Relaxed structures: amorphous SiO2/HfO2 with an oxide layer of 50% B and 50% Pb

Each slab has the added oxide between SiO2 below and HfO2 above. Learned potentials melted, quenched and relaxed it. DFT then relaxed only its middle, for up to 12 steps.

A slab (B4Hf24O106Pb4Si24), relaxed in r2SCAN:
162
Lattice="10.5 0 0 0 10.5 0 0 0 29" pbc="T T F"
O 4.816 9.271 5.167
O 5.303 1.534 5.293
O 2.946 6.941 5.39
O 7.318 10.379 5.378
O 1.127 8.597 5.481
O 5.71 4.229 5.594
Si 5.718 0.02 5.74
O 1.994 0.681 5.81
O 5.503 6.865 5.875
Si 4.252 7.87 5.883
O 0.053 6.23 5.957
O 3.381 3.003 6.141
O 7.854 5.862 6.093
Si 1.434 7.113 6.076
O 9.991 10.393 6.084
Si 5.011 2.874 6.175
O 0.699 2.908 6.25
Si 1.025 9.971 6.309
Si 8.499 0.38 6.39
O 8.59 2.023 6.368
Si 6.28 5.552 6.381
Si 2.096 2.129 6.566
Si 9.253 5.872 6.925
Si 9.8 2.844 7.097
O 3.852 8.416 7.349
O 5.594 0.103 7.364
O 9.397 4.352 7.464
O 5.571 2.79 7.72
O 1.685 7.072 7.695
O 1.512 9.627 7.839
O 8.112 10.235 7.833
O 6.005 5.307 7.982
O 2.183 1.842 8.171
O 9.069 6.907 8.188
Si 2.499 8.381 8.231
O 10.091 1.973 8.434
Si 6.66 10.375 8.545
Si 5.738 3.947 8.858
Si 1.022 1.954 9.31
O 6.325 8.93 9.341
O 4.288 3.883 9.568
Si 9.409 6.894 9.788
O 2.859 8.59 9.759
O 6.933 3.733 9.906
O 6.273 0.689 9.95
O 1.707 3.122 10.241
O 0.645 0.76 10.32
O 0.467 6.917 10.291
O 8.749 5.571 10.412
O 8.804 8.265 10.37
Si 3.077 3.951 10.639
O 2.636 5.51 10.596
Si 6.058 9.71 10.747
Si 7.458 4.823 11.016
Si 3.062 8.923 11.317
Si 1.552 6.398 11.378
O 6.284 5.816 11.466
O 4.64 9.352 11.482
Si 0.701 0.276 11.855
Si 8.659 8.857 11.857
O 7.221 9.65 11.885
O 2.499 7.58 12.044
O 2.176 10.097 11.96
O 3.691 3.633 12.107
O 9.941 9.798 12.169
O 7.934 3.919 12.306
O 0.844 5.572 12.548
Pb 5.482 2.266 12.659
O 0.634 1.483 12.905
O 8.546 7.658 12.909
Pb 4.773 5.777 13.052
B 7.463 4.452 13.506
O 6.188 4.125 13.871
B 0.799 5.15 13.858
O 0.831 3.803 14.117
Si 1.13 2.227 14.247
O 8.249 5.36 14.176
Si 8.059 6.983 14.305
O 2.666 1.935 14.607
O 6.465 7.231 14.604
O 5.393 1.518 14.809
O 0.743 6.022 14.879
O 8.944 7.626 15.467
Pb 6.916 0.107 15.584
O 0.338 1.684 15.562
O 8.456 1.671 15.788
O 1.16 9.084 16.032
Hf 3.959 1.919 16.107
B 9.668 1.413 16.238
Hf 0.254 7.333 16.326
O 4.928 9.131 16.412
O 3.829 3.77 16.622
Hf 5.872 7.348 16.583
O 6.378 5.336 16.882
Pb 0.827 4.253 17.165
O 9.948 0.796 17.501
O 5.47 1.077 17.535
O 1.733 6.34 17.464
O 2.75 0.876 17.583
O 9.599 5.965 17.597
O 4.311 6.706 17.595
Hf 1.074 9.966 17.749
O 7.356 7.668 17.897
Hf 7.956 4.854 18.047
O 9.073 3.255 18.119
Hf 4.758 4.742 18.122
O 10.43 8.424 18.207
Hf 4.381 9.833 18.181
O 2.656 8.89 18.712
O 6.43 3.711 18.842
B 7.096 8.458 19.03
O 5.848 8.998 19.102
O 0.957 3.069 19.229
O 4.078 3.061 19.189
Hf 2.555 6.901 19.199
Hf 9.681 1.831 19.336
Hf 5.947 1.883 19.403
Hf 2.526 1.926 19.493
Hf 9.463 7.156 19.454
O 7.801 1.12 19.735
O 0.831 0.518 19.753
O 3.995 5.653 19.814
O 8.05 5.706 19.812
O 4.281 0.607 19.89
O 0.776 6.22 19.922
O 8.096 8.631 19.895
O 2.559 1.833 21.52
O 6.055 1.83 21.521
O 9.559 1.829 21.526
O 2.561 7.083 21.528
O 6.057 7.08 21.531
O 9.556 7.079 21.53
O 2.554 4.557 21.722
O 6.055 4.556 21.722
O 9.56 4.552 21.721
O 2.555 9.808 21.725
O 6.058 9.802 21.721
O 9.556 9.804 21.717
Hf 0.805 0.42 22.007
Hf 4.308 0.417 22.008
Hf 7.806 0.418 22.007
Hf 0.807 5.668 22.015
Hf 4.306 5.67 22.015
Hf 7.809 5.669 22.013
Hf 2.556 3.08 23.107
Hf 6.055 3.082 23.105
Hf 9.557 3.083 23.108
Hf 2.556 8.333 23.112
Hf 6.058 8.331 23.112
Hf 9.557 8.335 23.11
O 0.814 1.787 23.48
O 4.308 1.787 23.48
O 7.8 1.79 23.477
O 0.805 4.227 23.54
O 4.302 4.227 23.536
O 7.808 4.229 23.533
O 0.813 7.04 23.484
O 4.307 7.037 23.49
O 7.809 7.039 23.486
O 0.802 9.48 23.534
O 4.308 9.477 23.534
O 7.808 9.481 23.534

A slab (B4Hf24O106Pb4Si24), relaxed in r2SCAN:
162
Lattice="10.5 0 0 0 10.5 0 0 0 29" pbc="T T F"
O 3.835 1.949 5.158
O 5.42 7.312 5.156
O 4.566 9.791 5.24
O 7.179 9.641 5.318
O 4.214 4.76 5.405
O 2.009 0.063 5.591
O 0.617 8.298 5.648
O 9.753 10.49 5.649
O 2.869 7.014 5.695
Si 5.799 8.831 5.723
Si 3.579 0.453 5.801
O 0.619 5.64 5.784
Si 4.319 6.324 5.9
O 7.817 1.751 6.007
Si 3.627 3.347 6.004
Si 8.202 0.136 6.13
Si 0.658 9.84 6.146
O 2.006 3.444 6.181
Si 1.352 7.005 6.244
O 9.778 3.491 6.292
Si 0.667 4.243 6.614
Si 8.435 2.931 6.992
O 5.976 8.555 7.316
O 3.978 0.544 7.379
O 4.425 3.103 7.399
O 7.401 4.099 7.515
O 4.625 6.351 7.503
O 8.092 10.269 7.724
O 0.725 9.852 7.755
O 1.272 7.04 7.877
O 9.234 6.018 8.125
Si 4.677 1.736 8.238
O 0.771 4.534 8.212
Si 5.634 7.336 8.329
O 8.822 2.155 8.358
O 6.238 1.427 8.562
Si 7.92 5.195 8.623
Si 0.273 6.013 8.635
Si 7.788 0.97 8.773
O 6.863 6.361 8.778
O 2.549 8.768 9.333
Si 1.276 9.76 9.254
O 4.01 1.951 9.665
O 5.003 7.989 9.679
O 1.738 0.689 9.865
O 8.209 4.383 10
O 0.321 6.294 10.187
O 0.102 9.23 10.231
O 7.987 0.591 10.337
Si 3.726 8.644 10.436
Si 3.112 1.067 10.65
O 3.92 10.174 11.003
B 8.874 4.008 11.139
O 9.086 2.699 11.488
Si 8.545 1.179 11.745
Si 10.253 6.323 11.683
O 3.285 7.682 11.665
Si 10.358 9.156 11.83
O 2.759 2.036 11.87
O 9.365 5.006 11.961
O 9.486 7.755 12
O 9.651 0.06 12.284
O 1.073 6.32 12.588
O 4.768 3.681 12.714
O 1.23 8.909 12.703
Si 2.156 7.514 12.828
O 7.463 1.293 12.948
Si 3.368 2.895 13.104
O 2.357 3.999 13.703
O 5.8 6.074 13.833
Si 5.615 4.49 13.891
O 7.087 3.759 13.969
O 2.843 7.043 14.2
O 3.574 1.769 14.258
Si 7.451 2.195 14.33
Pb 8.823 6.537 14.812
O 8.918 2.216 15.014
O 4.724 4.151 15.238
Hf 2.713 5.216 15.246
Pb 5.202 7.663 15.338
Pb 0.16 0.919 15.396
O 6.301 1.706 15.377
O 9.875 8.495 15.526
O 0.75 5.438 15.712
Hf 4.403 2.069 15.978
O 7.279 7.102 16.282
B 9.434 9.07 16.625
O 3.567 0.47 16.749
O 3.586 6.401 16.67
O 9.033 10.411 16.704
O 2.9 3.585 16.812
B 0.218 5.536 16.942
O 9.357 5.616 17.139
Pb 7.988 3.382 17.315
O 9.257 8.464 17.905
O 1.069 1.132 17.951
B 3.595 3.692 17.977
O 1.054 5.537 18.05
O 4.491 2.647 18.24
O 6.687 5.164 18.212
Hf 7.818 6.838 18.212
O 1.43 8.526 18.216
O 3.909 8.584 18.211
O 6.983 1.442 18.257
O 6.693 8.646 18.323
Hf 2.658 10.251 18.332
Hf 2.817 6.86 18.466
Hf 7.932 10.227 18.499
O 3.639 4.764 18.832
O 9.557 3.301 19.159
O 4.2 0.1 19.662
Hf 0.287 1.646 19.677
Hf 5.585 1.606 19.704
O 9.404 6.695 19.683
Hf 0.101 8.481 19.695
Hf 5.242 8.674 19.738
O 9.474 10.412 19.71
Hf 0.092 4.985 19.779
Hf 5.464 5.214 19.78
O 4.209 6.887 19.957
O 1.367 3.347 20.247
O 1.425 6.832 20.224
O 6.694 6.879 20.165
O 1.483 10.346 20.206
O 6.686 10.349 20.242
O 6.353 3.397 20.271
O 0.239 1.602 21.868
O 5.485 1.618 21.867
O 0.243 5.105 21.869
O 5.488 5.108 21.867
O 0.236 8.611 21.862
O 5.486 8.605 21.86
O 2.763 1.612 22.066
O 8.013 1.611 22.061
O 2.766 5.109 22.062
O 8.018 5.106 22.056
O 2.763 8.611 22.055
O 8.01 8.607 22.066
Hf 1.65 6.86 22.346
Hf 6.899 6.855 22.348
Hf 1.648 10.36 22.348
Hf 6.901 10.36 22.348
Hf 1.65 3.36 22.354
Hf 6.897 3.36 22.351
Hf 9.484 1.607 23.45
Hf 9.483 5.106 23.449
Hf 4.234 8.609 23.443
Hf 9.486 8.607 23.447
Hf 4.234 1.611 23.452
Hf 4.235 5.11 23.452
O 0.277 3.355 23.824
O 5.528 3.363 23.826
O 0.278 6.862 23.816
O 5.528 6.86 23.819
O 0.277 10.355 23.822
O 5.526 10.361 23.815
O 3.087 3.363 23.883
O 8.336 3.36 23.878
O 3.087 6.863 23.873
O 8.337 6.853 23.875
O 3.087 10.358 23.874
O 8.337 10.36 23.875

A slab (B4Hf24O106Pb4Si24), relaxed in r2SCAN:
162
Lattice="10.5 0 0 0 10.5 0 0 0 29" pbc="T T F"
O 3.696 0.195 5.211
O 1.957 2.213 5.249
O 0.95 10.071 5.298
O 6.264 9.827 5.412
O 7.103 7.134 5.585
O 8.821 9.131 5.594
Si 2.177 0.62 5.671
O 6.562 4.452 5.679
O 9.173 5.46 5.675
O 1.336 4.87 5.765
O 0.394 7.495 5.926
O 3.919 3.954 6.024
Si 7.304 8.705 6.039
Si 5.102 0.3 6.068
Si 2.313 3.588 6.115
Si 7.601 5.665 6.122
Si 10.387 9.056 6.082
O 5.554 1.892 6.188
Si 0.138 5.901 6.276
Si 5.445 3.518 6.482
O 2.238 0.575 7.28
O 10.259 9.547 7.625
O 4.855 10.169 7.552
O 2.057 3.175 7.663
O 7.612 5.646 7.744
O 6.982 8.707 7.653
O 0.058 5.784 7.89
O 5.776 3.847 8.072
Si 1.889 1.726 8.347
Si 5.565 8.991 8.418
O 4.657 7.613 8.457
O 0.335 1.472 8.744
O 2.481 6.014 8.848
Si 6.919 4.729 8.876
Si 10.296 10.442 8.953
O 7.99 3.465 9.302
Si 0.918 5.745 9.263
O 8.787 0.574 9.358
O 3.033 1.663 9.458
Si 3.533 7.074 9.511
O 5.725 9.741 9.842
O 2.697 8.393 9.952
Si 8.371 2.037 10.064
O 0.673 4.431 10.179
O 6.322 5.339 10.218
O 0.451 7.025 10.173
O 0.438 9.678 10.19
Si 1.246 8.364 10.651
O 6.958 1.56 10.776
O 4.11 6.376 10.841
Si 3.394 2.297 10.898
O 4.199 3.71 10.886
Si 5.865 0.366 11.018
O 9.624 2.454 11.071
Si 5.031 5.096 11.251
Si 0.46 3.351 11.407
O 4.465 1.159 11.458
O 1.879 2.513 11.53
O 1.357 8.402 12.233
O 6.4 9.929 12.211
Pb 8.717 7.052 12.744
O 0.177 4.057 12.843
O 5.515 5.088 12.761
O 4.444 8.743 13.534
Si 6.032 9.15 13.573
O 1.363 6.197 13.729
Si 1.237 7.821 13.733
O 6.954 7.836 13.808
Pb 5.442 3.064 13.868
O 3.192 2.893 14.065
Si 0.317 5.005 14.19
O 10.242 8.217 14.248
B 2.314 2.091 14.488
O 9.4 5.784 14.48
O 2.386 8.424 14.663
B 3.748 8.455 14.688
O 6.312 10.227 14.702
O 1.477 1.234 14.851
O 0.799 4.209 15.503
Pb 6.045 6.463 15.648
O 6.612 1.696 15.748
B 5.93 0.499 15.757
Pb 9.934 0.9 15.845
O 4.42 8.179 15.835
O 5.305 3.713 16.191
Hf 9.67 7.607 16.215
O 8.101 8.84 16.423
O 4.988 0.138 16.638
B 6.449 2.831 16.618
O 7.721 3.544 16.617
O 0.402 9.372 16.573
O 8.153 6.215 16.845
O 0.298 6.304 17.331
Hf 1.044 4.252 17.538
O 10.388 2.397 17.607
Si 7.938 4.79 17.608
O 2.928 5.155 17.622
Hf 4.439 9.051 17.784
O 6.021 2.392 17.943
O 6.005 7.633 17.878
O 2.635 2.72 17.971
O 2.752 7.835 17.965
Hf 4.39 3.759 18.149
Hf 7.708 8.931 18.332
O 6.517 4.948 18.414
O 9.653 8.223 18.412
Hf 1.171 9.085 18.363
O 2.97 10.266 18.541
O 9.168 4.664 18.661
O 8.265 0.342 18.755
O 5.923 9.898 19.046
O 0.648 0.227 19.377
Hf 9.721 1.717 19.379
Hf 2.735 6.366 19.388
Hf 9.94 6.434 19.409
Hf 6.395 1.28 19.516
Hf 2.476 1.432 19.51
O 1.07 5.192 19.483
Hf 5.96 6.485 19.596
O 4.376 5.129 19.696
O 4.431 2.272 19.898
O 7.831 7.436 19.911
O 1.055 7.717 19.984
O 4.387 7.726 19.983
O 7.934 2.499 20.065
O 0.924 2.623 20.083
O 2.677 1.273 21.648
O 6.182 1.273 21.648
O 9.68 1.272 21.649
O 2.684 6.523 21.648
O 6.186 6.523 21.645
O 9.682 6.522 21.647
O 2.685 3.8 21.848
O 6.187 3.801 21.845
O 9.685 3.8 21.847
O 2.684 9.052 21.843
O 6.183 9.05 21.84
O 9.685 9.05 21.843
Hf 0.934 2.688 22.134
Hf 4.437 2.69 22.133
Hf 7.935 2.688 22.134
Hf 0.934 7.939 22.13
Hf 4.434 7.939 22.128
Hf 7.934 7.939 22.128
Hf 2.683 0.026 23.233
Hf 6.183 0.023 23.232
Hf 9.682 0.025 23.233
Hf 2.686 5.274 23.235
Hf 6.187 5.278 23.233
Hf 9.685 5.274 23.235
O 0.931 1.32 23.607
O 4.431 1.321 23.605
O 7.932 1.321 23.609
O 0.935 6.57 23.603
O 4.437 6.571 23.602
O 7.934 6.574 23.606
O 0.934 4.128 23.662
O 4.438 4.131 23.659
O 7.935 4.131 23.659
O 0.933 9.379 23.655
O 4.434 9.379 23.656
O 7.931 9.38 23.652

A slab (B4Hf24O106Pb4Si24), relaxed in r2SCAN:
162
Lattice="10.5 0 0 0 10.5 0 0 0 29" pbc="T T F"
O 6.327 1.685 5.246
O 8.274 3.358 5.164
O 5.627 4.313 5.48
O 10.084 5.055 5.574
O 4.597 10.316 5.606
O 1.891 0.118 5.705
Si 6.782 3.162 5.736
O 0.167 2.249 5.879
Si 9.652 3.538 6.02
O 1.067 7.062 6.026
O 9.02 7.674 6.046
O 9.786 10.264 6.005
O 7.184 9.766 6.108
Si 5.993 0.391 6.173
O 3.271 8.268 6.245
O 3.303 5.57 6.321
Si 3.222 9.884 6.326
Si 0.534 0.724 6.408
Si 10.114 6.482 6.384
Si 8.67 9.215 6.536
Si 4.653 4.762 6.745
Si 2.508 6.942 6.738
O 6.888 3.154 7.364
O 4.352 3.371 7.582
O 9.363 3.619 7.604
O 5.704 0.952 7.697
O 5.41 5.811 7.711
O 3.261 10.345 7.878
O 0.81 0.624 8.037
O 9.987 6.098 7.976
Si 5.638 2.513 8.171
O 8.748 9.251 8.158
O 2.224 7.022 8.33
Si 9.175 4.836 8.642
O 6.569 7.898 8.656
Si 2.168 0.381 8.927
O 7.698 5.417 8.906
Si 6.348 6.304 8.911
Si 7.658 8.921 9.325
O 2.714 4.594 9.388
O 2.516 1.913 9.453
Si 2.507 6.151 9.636
O 5.954 2.797 9.7
O 9.918 4.441 10.007
O 1.499 9.953 10.123
O 6.948 10.128 10.117
Si 2.648 3.216 10.347
O 5.687 5.981 10.347
O 8.43 8.027 10.397
O 4.277 10.482 10.502
O 2.621 6.772 11.027
Si 5.671 10.385 11.159
Si 5.575 2.776 11.255
O 3.974 3.142 11.309
O 1.471 3.555 11.374
Si 10.47 4.24 11.529
Si 0.846 9.689 11.597
Si 6.55 5.649 11.694
O 8.152 5.936 11.673
Si 8.949 7.44 11.79
O 10.455 8.183 11.767
O 6.01 1.385 11.931
O 10.289 0.396 11.958
O 6.288 4.056 12.029
O 9.614 3.028 12.21
O 0.072 5.587 12.368
O 5.882 9.287 12.428
O 1.934 9.395 12.721
O 5.946 6.648 12.804
Si 10.021 1.637 12.969
Pb 1.753 7.234 13.093
O 8.18 8.038 13.108
Si 6.549 8.098 13.354
O 0.977 1.863 13.723
Pb 3.434 4.301 13.787
O 8.8 1.438 13.997
B 7.609 1.264 14.665
Pb 4.899 10.259 14.693
O 7.06 0.036 14.817
Pb 7.841 4.407 14.76
B 1.137 2.506 14.927
O 5.448 4.884 14.923
O 6.04 8.181 14.883
O 6.974 2.408 15.23
O 2.428 2.896 15.325
O 3.479 6.148 15.441
O 0.023 2.807 15.624
B 4.79 5.769 15.68
O 2.582 8.975 15.74
B 1.733 9.861 16.303
O 1.987 0.644 16.748
O 5.216 6.303 16.898
O 0.595 9.391 16.944
O 4.802 1.156 17.044
Hf 3.225 7.507 17.05
O 8.224 3.904 17.115
O 8.353 6.566 17.096
O 4.765 3.668 17.231
O 1.256 6.752 17.207
O 8.299 1.358 17.262
O 4.841 8.852 17.308
O 8.299 9.056 17.279
Hf 6.506 2.378 17.387
Hf 3.101 2.479 17.426
Hf 9.889 2.655 17.493
Hf 6.658 7.825 17.481
O 1.331 3.591 17.622
Hf 9.978 7.733 17.611
Hf 1.386 5.225 18.748
Hf 8.274 5.197 18.73
O 3.224 6.25 18.671
Hf 4.732 10.352 18.695
Hf 8.316 10.449 18.719
O 10.221 1.081 18.783
Hf 4.885 5.032 18.75
Hf 1.341 10.376 18.767
O 6.483 0.998 18.909
O 3.023 1.1 18.974
O 6.555 6.348 18.957
O 10.054 6.283 19.023
O 2.916 8.997 19.011
O 6.584 3.731 19.117
O 3.173 3.799 19.22
O 9.866 3.799 19.192
O 6.579 9.017 19.177
O 10.077 9.01 19.218
O 1.299 4.913 20.843
O 4.801 4.917 20.845
O 8.292 4.917 20.845
O 1.299 10.162 20.838
O 4.8 10.165 20.84
O 8.29 10.166 20.84
O 1.302 2.386 21.034
O 4.804 2.389 21.04
O 8.302 2.39 21.038
O 1.302 7.635 21.036
O 4.802 7.638 21.04
O 8.3 7.638 21.038
Hf 3.052 3.502 21.325
Hf 6.552 3.506 21.328
Hf 10.052 3.502 21.326
Hf 10.052 8.75 21.322
Hf 3.053 8.751 21.323
Hf 6.551 8.755 21.326
Hf 1.302 0.914 22.421
Hf 4.803 0.915 22.425
Hf 8.301 0.916 22.424
Hf 1.302 6.165 22.426
Hf 4.803 6.166 22.43
Hf 8.3 6.167 22.429
O 3.052 4.871 22.799
O 6.549 4.873 22.807
O 10.05 4.871 22.797
O 3.051 10.12 22.794
O 6.55 10.122 22.801
O 10.049 10.12 22.791
O 3.051 2.061 22.851
O 6.553 2.063 22.852
O 10.053 2.062 22.851
O 3.051 7.313 22.853
O 6.553 7.314 22.854
O 10.052 7.313 22.851

A slab (B4Hf24O106Pb4Si24), relaxed in r2SCAN:
162
Lattice="10.5 0 0 0 10.5 0 0 0 29" pbc="T T F"
O 10.432 10.447 5.037
O 2.629 0.649 5.138
O 0.204 5.222 5.135
O 7.85 9.579 5.16
O 0.784 2.546 5.315
O 2.8 4.302 5.254
O 8.093 5.905 5.326
O 5.471 4.987 5.366
O 6.049 7.687 5.519
O 9.876 7.841 5.488
O 5.212 10.276 5.534
Si 1.084 0.961 5.618
Si 1.238 4.073 5.716
Si 9.383 9.387 5.73
O 4.524 2.376 5.85
Si 6.55 6.152 5.833
Si 9.622 6.257 5.835
Si 4.257 4.004 5.949
Si 6.425 9.243 5.918
Si 4.026 0.804 6.006
O 1.032 0.646 7.206
O 1.184 4.244 7.328
O 9.28 9.691 7.335
O 6.723 6.075 7.427
O 3.598 0.367 7.539
O 4.113 4.438 7.507
O 9.85 6.064 7.454
O 6.734 9.429 7.52
Si 2.177 0.593 8.328
Si 0.467 5.274 8.348
Si 8.024 10.09 8.283
O 7.815 1.216 8.374
O 7.899 3.958 8.619
O 5.628 2.714 8.653
O 1.61 6.396 8.733
Si 7.19 5.424 8.81
Si 4.749 4.043 8.938
Si 7.194 2.542 9.103
O 2.207 1.965 9.155
O 1.838 9.937 9.401
O 5.768 5.143 9.568
O 8.087 6.506 9.62
O 8.145 9.296 9.653
O 0.025 4.61 9.753
O 3.665 3.828 10.114
Si 2.11 6.732 10.215
O 3.643 7.227 10.267
Si 7.727 7.908 10.346
Si 2.757 2.551 10.552
O 6.155 7.904 10.567
O 7.245 2.469 10.712
Si 1.237 9.574 10.849
O 1.266 7.954 10.905
O 10.215 9.969 11.163
O 3.728 1.478 11.3
O 1.74 5.558 11.274
Si 4.746 7.8 11.331
Si 0.406 4.255 11.378
O 1.518 3.023 11.46
O 9.453 3.442 11.646
O 8.567 7.968 11.736
O 4.445 9.352 11.753
Si 7.912 3.217 12.022
O 2.06 10.188 12.095
Si 3.612 0.154 12.262
O 7.103 4.589 12.411
Si 9.475 9.175 12.389
O 4.84 6.79 12.582
Pb 4.859 4.489 13.012
O 0.286 4.894 13.015
O 8.553 10.271 13.102
O 7.575 2.17 13.242
Pb 1.673 6.871 13.32
O 10.485 8.485 13.428
Pb 7.206 6.67 13.682
O 3.957 0.553 13.764
Si 7.836 0.829 14.087
B 0.577 4.202 14.215
O 1.806 4.753 14.714
O 6.574 0.078 14.783
O 10.407 3.278 14.849
O 5.699 5.416 14.89
Pb 0.405 10.002 15.32
O 8.769 1.145 15.417
O 8.833 6.165 15.525
Hf 4.622 0.032 15.574
O 3.895 8.739 15.7
O 8.918 9.026 15.785
O 7.96 3.908 15.859
B 2.048 4.994 16.054
B 8.043 5.2 16.113
O 4.255 3.292 16.317
O 3.118 5.802 16.364
O 3.165 1.177 16.612
Hf 9.457 2.799 16.685
Hf 5.168 5.07 16.76
O 1.167 4.586 16.981
O 1.295 8.581 17.02
Hf 7.734 10.484 16.957
O 5.805 0.8 17.083
B 3.945 2.251 17.095
O 7.264 5.778 17.15
Hf 8.508 7.569 17.104
O 6.773 8.63 17.172
O 0.471 1.584 17.286
Hf 3.167 7.777 17.294
O 8.094 1.744 17.854
O 4.849 6.69 17.978
O 6.02 3.86 18.194
O 9.174 9.348 18.236
O 9.308 4.205 18.345
O 9.916 6.816 18.34
O 4.023 9.101 18.438
Hf 1.959 1.529 18.501
O 4.032 2.178 18.495
Hf 0.573 5.153 18.814
Hf 0.401 8.611 18.829
Hf 5.763 8.325 18.896
Hf 6.171 1.898 18.967
O 1.816 6.89 19.129
Hf 7.476 4.747 19.237
O 1.626 3.351 19.343
O 6.709 10.358 19.331
O 1.556 10.289 19.357
O 7.36 6.888 19.487
O 7.404 3.002 20.131
O 0.419 5.225 20.898
O 5.732 5.329 20.938
O 5.677 8.551 20.886
O 0.398 8.49 20.967
O 0.516 1.535 21.105
O 5.757 1.662 21.138
O 3.023 5.165 21.14
O 2.946 8.627 21.081
O 2.963 1.509 21.226
Hf 2.123 3.373 21.368
O 8.218 4.866 21.43
Hf 1.916 6.828 21.386
Hf 6.949 10.322 21.374
Hf 1.834 10.324 21.45
Hf 7.159 6.692 21.557
O 8.194 8.718 21.601
O 8.268 1.234 22.026
Hf 7.07 3.171 22.516
Hf 4.433 8.6 22.495
Hf 9.797 5.052 22.614
Hf 4.552 5.301 22.649
Hf 4.485 1.414 22.747
Hf 10.03 1.714 22.747
Hf 9.855 8.393 22.652
O 3.709 3.378 22.818
O 0.793 3.377 22.893
O 5.781 7.13 22.931
O 5.728 10.137 22.943
O 0.603 6.804 22.956
O 3.289 6.918 22.984
O 8.662 6.744 23.075
O 0.201 10.289 23.1
O 3.178 10.261 23.057
O 6.241 4.657 23.435
O 8.88 3.324 23.456
O 6.01 2.104 23.755

A slab (B4Hf24O106Pb4Si24), relaxed in r2SCAN:
162
Lattice="10.5 0 0 0 10.5 0 0 0 29" pbc="T T F"
O 8.019 7.15 5.109
O 6.321 9.27 5.215
O 5.318 6.712 5.361
O 4.869 4.063 5.502
O 8.17 0.663 5.564
O 5.598 1.404 5.736
Si 6.573 7.713 5.687
O 0.346 6.641 5.756
O 3.066 2.214 5.914
Si 6.651 0.181 6.001
O 2.818 5.676 6.008
Si 4.449 5.534 6.102
Si 9.285 6.987 6.148
O 0.367 1.914 6.153
Si 4.62 2.615 6.234
O 8.524 3.012 6.334
Si 9.27 1.555 6.43
O 1.88 10.378 6.48
Si 1.857 1.486 6.712
Si 1.638 6.504 6.758
O 9.398 8.479 6.8
O 8.886 5.684 7.03
O 2.342 7.92 7.078
O 6.735 7.722 7.307
Si 8.494 4.187 7.446
O 6.513 10.289 7.599
O 4.791 5.529 7.697
Si 1.972 9.331 7.713
O 9.37 0.597 7.753
O 4.869 2.918 7.836
O 7.057 4.287 8.147
Si 9.541 9.507 8.056
O 1.124 5.967 8.225
O 2.27 1.735 8.299
Si 6.81 8.898 8.417
O 9.59 3.572 8.474
Si 5.484 4.293 8.491
O 0.569 9.319 8.549
O 3.149 9.835 8.705
O 8.359 9.027 9.054
Si 3.001 0.797 9.446
O 5.942 8.574 9.712
Si 1.392 5.716 9.798
O 4.536 1.081 9.931
O 5.294 4.494 10.045
O 2.734 4.831 9.977
Si 9.611 3.709 10.091
O 0.223 4.827 10.464
O 1.543 7.138 10.55
O 9.87 2.23 10.652
O 2.153 0.833 10.825
O 8.232 4.26 10.762
Si 3.947 4.443 10.941
Si 4.982 1.76 11.336
O 6.447 2.394 11.3
Pb 4.443 8.216 11.332
O 3.867 2.95 11.532
Pb 8.054 8.55 11.665
O 8.61 0.16 11.895
Si 7.414 3.526 11.966
Si 0.979 7.706 12.019
O 1.204 9.306 11.974
Si 9.41 1.508 12.062
O 4.165 5.559 12.067
O 9.903 7.375 12.158
Si 1.568 0.333 12.27
O 4.955 0.63 12.544
O 0.35 1.25 12.784
O 8.522 2.685 12.829
O 6.59 4.628 12.804
O 5.892 7.262 12.805
Si 5.433 5.757 13.141
O 1.768 6.991 13.204
O 2.626 0.386 13.506
Si 4.074 0.958 13.909
Pb 0.094 5.631 13.888
O 4.219 2.539 14.071
O 4.798 5.411 14.57
O 4.581 0.303 15.345
Hf 3.851 3.885 15.405
O 1.914 4.186 15.458
O 9.825 9.609 15.488
O 10.231 7.161 15.636
Pb 7.459 10.111 15.742
O 9.481 4.353 15.815
B 0.01 8.474 15.776
O 0.568 1.697 16.441
B 4.287 0.891 16.579
O 3.445 1.99 16.616
O 7.362 4.887 16.671
O 6.926 8.335 16.714
Hf 0.572 3.605 16.827
O 5.244 3.82 16.835
B 8.575 4.316 16.828
O 0.979 8.711 16.806
B 6.078 4.826 17.115
Hf 0.079 0.063 17.315
O 8.61 0.393 17.684
O 1.239 5.448 17.713
O 4.747 0.472 17.798
O 5.635 5.847 17.947
Hf 0.188 7.09 17.882
O 9.08 3.717 17.975
O 8.859 6.79 18.363
Hf 7.031 7.376 18.402
O 1.783 0.229 18.553
Hf 2.935 1.985 18.644
O 1.323 3.125 18.72
O 10.205 9.399 19.215
O 3.665 3.767 19.323
O 6.89 9.147 19.401
O 1.337 7.336 19.48
Hf 8.503 0.024 19.659
Hf 1.879 5.043 19.659
Hf 5.183 10.273 19.743
O 3.702 8.951 19.799
O 6.974 3.842 19.864
Hf 5.298 4.95 19.857
Hf 1.792 9.242 19.949
Hf 8.923 3.63 20.036
O 9.73 1.643 20.099
O 10.385 5.013 20.143
O 6.815 1.033 20.277
O 3.629 1.124 20.282
O 3.498 6.088 20.314
O 6.595 6.507 20.269
O 1.633 5.067 21.887
O 5.128 5.068 21.89
O 8.638 5.071 21.889
O 1.628 10.318 21.882
O 5.138 10.319 21.883
O 8.633 10.32 21.882
O 1.637 2.346 22.07
O 5.131 2.347 22.075
O 8.634 2.346 22.075
O 1.634 7.592 22.08
O 5.133 7.594 22.077
O 8.631 7.595 22.078
Hf 3.383 1.229 22.361
Hf 6.883 1.229 22.363
Hf 10.385 1.227 22.362
Hf 3.383 6.475 22.372
Hf 6.882 6.479 22.369
Hf 10.382 6.476 22.372
Hf 1.635 3.811 23.468
Hf 5.132 3.811 23.47
Hf 8.636 3.811 23.468
Hf 1.633 9.062 23.466
Hf 5.134 9.063 23.466
Hf 8.633 9.066 23.467
O 3.379 5.102 23.846
O 6.883 5.105 23.84
O 10.387 5.104 23.846
O 3.38 10.352 23.829
O 6.885 10.358 23.838
O 10.382 10.356 23.837
O 3.383 2.659 23.895
O 6.883 2.665 23.891
O 10.386 2.662 23.889
O 3.385 7.912 23.898
O 6.881 7.915 23.895
O 10.381 7.914 23.895
